Relaxed structures: Ima2 Ca2Ga2O5(010) on Pnnm FeAs2(010)

1 cell of Ca2Ga2O5(010) on 5 of FeAs2(010), with [001] along [100]; the film is strained by −1.8% and −2.0% in the plane and +1.6% along its normal. The learned potential PET-MAD placed the film on the substrate, for up to three pairs of terminations. DFT then relaxed up to 6 Å on each side of the interface, with the rest of the substrate held and the rest of the film rigid, and the same atoms of each slab alone.

The interface (80 As, 28 Ca, 40 Fe, 28 Ga and 70 O atoms), relaxed in r2SCAN+rVV10:
246
Lattice="0 5.2411 0 -14.3178 0 0 0 0 56" pbc="T T F"
As -14.315 4.291 6.523
As -11.451 4.291 6.523
As -8.588 4.291 6.523
As -5.724 4.291 6.523
As -2.861 4.291 6.523
Fe -12.887 2.688 7.481
Fe -10.023 2.688 7.481
Fe -7.16 2.688 7.481
Fe -4.296 2.688 7.481
Fe -1.433 2.688 7.481
As -14.313 0.962 8.165
As -11.449 0.962 8.165
As -8.586 0.962 8.165
As -5.722 0.962 8.165
As -2.859 0.962 8.165
As -12.884 3.563 9.553
As -10.021 3.563 9.553
As -7.157 3.563 9.553
As -4.294 3.563 9.553
As -1.43 3.563 9.553
Fe -14.315 0.005 10.341
Fe -11.451 0.005 10.341
Fe -8.588 0.005 10.341
Fe -5.724 0.005 10.341
Fe -2.861 0.005 10.341
As -12.884 1.667 11.158
As -10.02 1.667 11.158
As -7.157 1.667 11.158
As -4.293 1.667 11.158
As -1.43 1.667 11.158
As -11.454 4.306 12.478
As -8.591 4.306 12.478
As -5.727 4.306 12.478
As -2.864 4.306 12.478
As 0 4.306 12.478
Fe -12.886 2.621 13.296
Fe -10.022 2.621 13.296
Fe -7.159 2.621 13.296
Fe -4.295 2.621 13.296
Fe -1.432 2.621 13.296
As -11.454 0.936 14.114
As -8.591 0.936 14.114
As -5.727 0.936 14.114
As -2.864 0.936 14.114
As 0 0.936 14.114
As -12.886 3.556 15.454
As -10.022 3.556 15.454
As -7.159 3.556 15.454
As -4.295 3.556 15.454
As -1.432 3.556 15.454
Fe -11.454 0 16.272
Fe -8.591 0 16.272
Fe -5.727 0 16.272
Fe -2.864 0 16.272
Fe 0 0 16.272
As -12.886 1.685 17.09
As -10.022 1.685 17.09
As -7.159 1.685 17.09
As -4.295 1.685 17.09
As -1.432 1.685 17.09
As -11.454 4.306 18.43
As -8.591 4.306 18.43
As -5.727 4.306 18.43
As -2.864 4.306 18.43
As 0 4.306 18.43
Fe -12.886 2.621 19.248
Fe -10.022 2.621 19.248
Fe -7.159 2.621 19.248
Fe -4.295 2.621 19.248
Fe -1.432 2.621 19.248
As -11.454 0.936 20.066
As -8.591 0.936 20.066
As -5.727 0.936 20.066
As -2.864 0.936 20.066
As 0 0.936 20.066
As -12.886 3.556 21.406
As -10.022 3.556 21.406
As -7.159 3.556 21.406
As -4.295 3.556 21.406
As -1.432 3.556 21.406
Fe -11.454 0 22.224
Fe -8.591 0 22.224
Fe -5.727 0 22.224
Fe -2.864 0 22.224
Fe 0 0 22.224
As -12.886 1.685 23.042
As -10.022 1.685 23.042
As -7.159 1.685 23.042
As -4.295 1.685 23.042
As -1.432 1.685 23.042
As -11.463 4.305 24.373
As -8.599 4.273 24.398
As -5.732 4.293 24.407
As -2.864 4.295 24.359
As -0.001 4.299 24.353
Fe -12.903 2.627 25.166
Fe -10.057 2.615 25.199
Fe -4.29 2.619 25.195
Fe -1.432 2.636 25.159
Fe -7.152 2.612 25.26
As -11.499 0.929 26.009
As -8.648 0.931 26.016
As -2.833 0.949 25.965
As -0.005 0.954 25.954
As -5.671 0.923 26.056
As -12.936 3.578 27.316
As -4.23 3.57 27.333
As -1.416 3.604 27.309
As -10.135 3.545 27.361
As -7.151 3.685 27.522
Fe -2.768 0.11 28.044
Fe -0.033 0.102 28.029
Fe -11.593 0.019 28.133
Fe -8.91 0.053 28.099
Fe -5.407 5.239 28.294
As -7.172 1.413 28.565
As -12.943 1.739 28.914
As -10.227 1.697 29
As -4.185 1.776 28.976
As -1.405 1.788 28.951
O -11.68 4.546 30.13
O -4.946 4.528 30.105
O -8.212 2.849 30.852
Ga -8.253 1.047 31.068
O -13.935 0.308 31.183
O -2.689 0.308 31.157
Ca -3.12 3.341 31.263
Ca -13.452 3.351 31.287
Ga -11.985 0.539 31.477
Ga -4.627 0.569 31.474
Ca -10.205 3.414 31.558
Ca -6.291 3.412 31.616
O -6.677 0.54 31.821
O -9.727 0.42 31.884
Ga -1.155 0.855 31.92
O -1.139 2.711 32.218
O -12.037 2.033 32.587
O -4.466 2.031 32.666
O -12.066 4.625 33
O -4.504 4.62 32.983
O -1.136 0.114 33.662
O -9.853 3.075 33.851
O -6.715 3.092 33.862
Ga -1.129 3.493 33.904
Ca -10.298 0.683 34.058
Ca -6.258 0.689 34.074
Ga -11.823 3.253 34.266
Ga -4.72 3.254 34.27
Ca -13.401 0.686 34.45
Ca -3.178 0.695 34.448
O -13.854 3.054 34.659
O -2.703 3.062 34.688
Ga -8.288 3.481 34.665
O -8.282 0.102 34.965
O -11.639 1.908 35.642
O -4.94 1.917 35.658
O -11.626 4.533 35.695
O -4.937 4.541 35.686
O -8.289 2.722 36.371
O -13.88 0.453 36.664
O -2.685 0.471 36.659
Ga -8.282 0.858 36.671
Ca -13.399 3.281 36.907
Ca -3.172 3.297 36.909
Ga -11.864 0.615 37.081
Ga -4.703 0.616 37.08
Ca -10.331 3.298 37.251
Ca -6.24 3.284 37.252
O -9.843 0.47 37.5
O -6.721 0.451 37.495
Ga -1.123 0.857 37.49
O -1.129 2.721 37.79
O -12.094 1.938 38.466
O -4.484 1.931 38.471
O -12.094 4.558 38.524
O -4.482 4.551 38.519
O -1.13 0.102 39.202
O -9.844 3.092 39.49
O -6.721 3.074 39.494
Ga -1.123 3.479 39.502
Ca -10.33 0.676 39.74
Ca -6.24 0.66 39.738
Ga -11.862 3.236 39.91
Ga -4.705 3.235 39.912
Ca -13.399 0.663 40.083
Ca -3.172 0.677 40.082
O -13.88 3.072 40.326
O -2.684 3.09 40.331
Ga -8.281 3.478 40.321
O -8.288 0.101 40.621
O -11.641 1.931 41.35
O -11.643 4.552 41.301
O -4.935 4.558 41.296
O -4.935 1.937 41.354
O -8.289 2.722 42.033
O -13.88 0.453 42.325
O -2.685 0.471 42.321
Ga -8.282 0.858 42.333
Ca -13.399 3.281 42.568
Ca -3.172 3.297 42.57
Ga -11.864 0.615 42.743
Ga -4.703 0.616 42.741
Ca -10.331 3.298 42.913
Ca -6.24 3.284 42.914
O -9.843 0.47 43.162
O -6.721 0.451 43.157
Ga -1.123 0.857 43.151
O -1.129 2.721 43.452
O -12.094 1.938 44.127
O -4.484 1.931 44.132
O -12.094 4.558 44.185
O -4.482 4.551 44.18
O -1.129 0.112 44.865
O -9.824 3.04 45.151
O -6.752 3.035 45.153
Ga -1.127 3.488 45.163
Ca -10.286 0.709 45.359
Ca -6.29 0.703 45.355
Ga -11.86 3.237 45.579
Ga -4.715 3.233 45.581
Ca -13.384 0.667 45.757
Ca -3.191 0.665 45.756
O -13.871 3.095 45.981
O -2.7 3.096 45.982
Ga -8.288 3.519 46.01
O -8.288 0.147 46.32
O -11.492 4.616 46.774
O -5.082 4.617 46.771
O -11.728 1.994 47.235
O -4.847 1.996 47.233
O -8.289 2.851 47.734
O -13.914 0.386 47.964
O -2.668 0.392 47.968
Ga -8.286 0.946 48.026
Ga -11.688 0.423 48.32
Ga -4.882 0.423 48.319
Ca -13.535 3.357 48.29
Ca -3.038 3.356 48.291
Ga -1.13 1.005 48.602
Ca -10.317 3.179 48.721
Ca -6.256 3.177 48.717
O -9.86 0.764 48.895
O -6.71 0.767 48.893
O -1.127 2.665 49.195
O -11.984 4.333 49.519
O -4.591 4.33 49.516

The strained slab of Ima2 Ca2Ga2O5(010) alone (28 Ca, 28 Ga and 70 O atoms), relaxed in r2SCAN+rVV10:
126
Lattice="0 5.2411 0 -14.3178 0 0 0 0 33.6" pbc="T T F"
O -11.765 4.367 7.207
O -4.837 4.366 7.207
O -8.3 2.704 7.53
O -13.884 0.761 7.825
O -2.719 0.761 7.825
Ca -13.437 3.205 7.937
Ca -3.165 3.205 7.938
Ga -8.3 1.045 8.119
Ga -12.05 0.458 8.404
Ga -4.552 0.458 8.403
Ca -10.211 3.386 8.428
Ca -6.39 3.385 8.43
O -9.842 0.429 8.742
O -6.757 0.431 8.741
Ga -1.142 0.969 8.675
O -1.142 2.88 8.951
O -12.024 2.067 9.422
O -4.576 2.066 9.425
O -12.206 4.694 9.984
O -4.396 4.694 9.983
O -1.142 0.18 10.381
O -9.873 3.119 10.73
O -6.729 3.12 10.731
Ga -1.142 3.551 10.675
Ca -10.356 0.69 10.964
Ca -6.245 0.689 10.963
Ga -11.884 3.27 11.134
Ga -4.717 3.271 11.134
Ca -13.475 0.739 11.359
Ca -3.127 0.743 11.356
O -13.925 3.074 11.536
O -2.678 3.077 11.536
Ga -8.301 3.506 11.549
O -8.301 0.13 11.842
O -11.682 1.921 12.508
O -4.924 1.922 12.509
O -11.644 4.531 12.604
O -4.953 4.531 12.603
O -8.305 2.738 13.254
O -13.896 0.469 13.546
O -2.701 0.487 13.542
Ga -8.298 0.874 13.554
Ca -13.415 3.297 13.79
Ca -3.188 3.313 13.792
Ga -11.88 0.631 13.964
Ga -4.719 0.631 13.962
Ca -10.347 3.313 14.134
Ca -6.256 3.3 14.135
O -9.859 0.486 14.383
O -6.737 0.467 14.378
Ga -1.139 0.873 14.373
O -1.145 2.737 14.673
O -12.11 1.954 15.348
O -4.501 1.947 15.354
O -12.11 4.574 15.407
O -4.498 4.567 15.402
O -1.146 0.117 16.085
O -9.86 3.108 16.373
O -6.737 3.09 16.377
Ga -1.139 3.494 16.385
Ca -10.347 0.692 16.623
Ca -6.256 0.676 16.62
Ga -11.878 3.252 16.793
Ga -4.721 3.251 16.795
Ca -13.415 0.679 16.966
Ca -3.188 0.693 16.965
O -13.896 3.088 17.209
O -2.7 3.106 17.214
Ga -8.298 3.494 17.203
O -8.304 0.117 17.504
O -11.657 1.947 18.232
O -4.951 1.953 18.237
O -11.659 4.568 18.184
O -4.951 4.574 18.179
O -8.305 2.738 18.916
O -13.896 0.469 19.208
O -2.701 0.487 19.203
Ga -8.298 0.874 19.215
Ca -13.415 3.297 19.451
Ca -3.188 3.313 19.453
Ga -11.88 0.631 19.626
Ga -4.719 0.631 19.624
Ca -10.347 3.313 19.796
Ca -6.256 3.3 19.797
O -9.859 0.486 20.045
O -6.737 0.467 20.039
Ga -1.139 0.873 20.034
O -1.145 2.737 20.334
O -4.501 1.947 21.015
O -12.11 1.954 21.01
O -12.11 4.574 21.068
O -4.498 4.567 21.063
O -1.145 0.128 21.747
O -9.84 3.056 22.034
O -6.768 3.051 22.036
Ga -1.143 3.503 22.045
Ca -10.302 0.725 22.242
Ca -6.306 0.719 22.238
Ga -4.731 3.249 22.464
Ga -11.876 3.252 22.462
Ca -13.4 0.683 22.64
Ca -3.207 0.681 22.639
O -13.887 3.111 22.864
O -2.716 3.112 22.865
Ga -8.304 3.535 22.893
O -8.304 0.163 23.203
O -11.508 4.632 23.657
O -5.098 4.633 23.654
O -11.744 2.01 24.117
O -4.864 2.012 24.116
O -8.306 2.867 24.616
O -13.93 0.402 24.847
O -2.684 0.408 24.851
Ga -8.302 0.962 24.909
Ga -11.704 0.439 25.203
Ga -4.898 0.439 25.202
Ca -13.551 3.373 25.173
Ca -3.054 3.372 25.174
Ga -1.146 1.021 25.485
Ca -10.333 3.195 25.604
Ca -6.272 3.193 25.6
O -9.877 0.78 25.778
O -6.726 0.783 25.776
O -1.143 2.681 26.078
O -12 4.349 26.401
O -4.607 4.346 26.399
